Relaxed structures: Pm-3m TmTl(110) on F-43m BN(110)

1 cell of TmTl(110) on 2 of BN(110), with [001] along [001]; the film is strained by −2.6% and −2.6% in the plane and +2.8% along its normal. The learned potential PET-MAD placed the film on the substrate, for up to three pairs of terminations. DFT then relaxed up to 6 Å on each side of the interface, with the rest of the substrate held and the rest of the film rigid, and the same atoms of each slab alone.

The interface (22 B, 22 N, 5 Tl and 5 Tm atoms), relaxed in r2SCAN+rVV10:
54
Lattice="0 3.6106 0 -5.1061 0 0 0 0 40.32" pbc="T T F"
N -3.83 2.765 6.919
N -1.277 2.765 6.919
B -2.554 3.421 7.138
B 0 3.421 7.138
B -3.83 1.801 8.142
B -1.277 1.801 8.142
N -2.553 0.923 8.16
N 0 0.923 8.16
N -3.83 2.706 9.467
N -1.277 2.706 9.467
B -2.553 3.607 9.483
B 0 3.607 9.483
N -2.553 0.903 10.736
N 0 0.903 10.736
B -3.83 1.805 10.736
B -1.276 1.805 10.736
B -2.553 0 12.012
B 0 0 12.012
N -3.83 2.708 12.012
N -1.276 2.708 12.012
N -2.553 0.903 13.289
N 0 0.903 13.289
B -3.83 1.805 13.289
B -1.276 1.805 13.289
B -2.553 0 14.565
B 0 0 14.565
N -3.83 2.708 14.565
N -1.276 2.708 14.565
N -2.553 0.903 15.842
N 0 0.903 15.842
B -3.83 1.805 15.842
B -1.276 1.805 15.842
N -3.832 2.705 17.113
N -1.274 2.705 17.112
B -2.553 3.609 17.115
B 0 3.599 17.104
N -2.553 0.927 18.39
N 0 0.9 18.428
B -3.82 1.799 18.418
B -1.286 1.799 18.418
B 0 3.414 19.485
B -2.553 0.009 19.612
N -3.82 2.732 19.653
N -1.287 2.732 19.653
Tm -2.555 2.178 21.559
Tl -0.002 0.467 22.518
Tl -2.556 0.457 24.658
Tm -0.003 2.273 25.03
Tl -0.004 0.461 27.588
Tm -2.558 2.266 27.588
Tm -0.007 2.264 30.328
Tl -2.558 0.459 30.372
Tm -2.568 2.248 33.15
Tl -0.017 0.443 33.22

The strained slab of Pm-3m TmTl(110) alone (5 Tl and 5 Tm atoms), relaxed in r2SCAN+rVV10:
10
Lattice="0 3.6106 0 -5.1061 0 0 0 0 25.6" pbc="T T F"
Tl -0.026 0.557 7.219
Tm -2.579 2.363 7.403
Tl -2.577 0.564 10.115
Tm -0.025 2.37 10.081
Tl -0.022 0.57 12.801
Tm -2.575 2.375 12.801
Tm -0.025 2.373 15.542
Tl -2.575 0.568 15.586
Tl -0.035 0.552 18.433
Tm -2.586 2.357 18.363
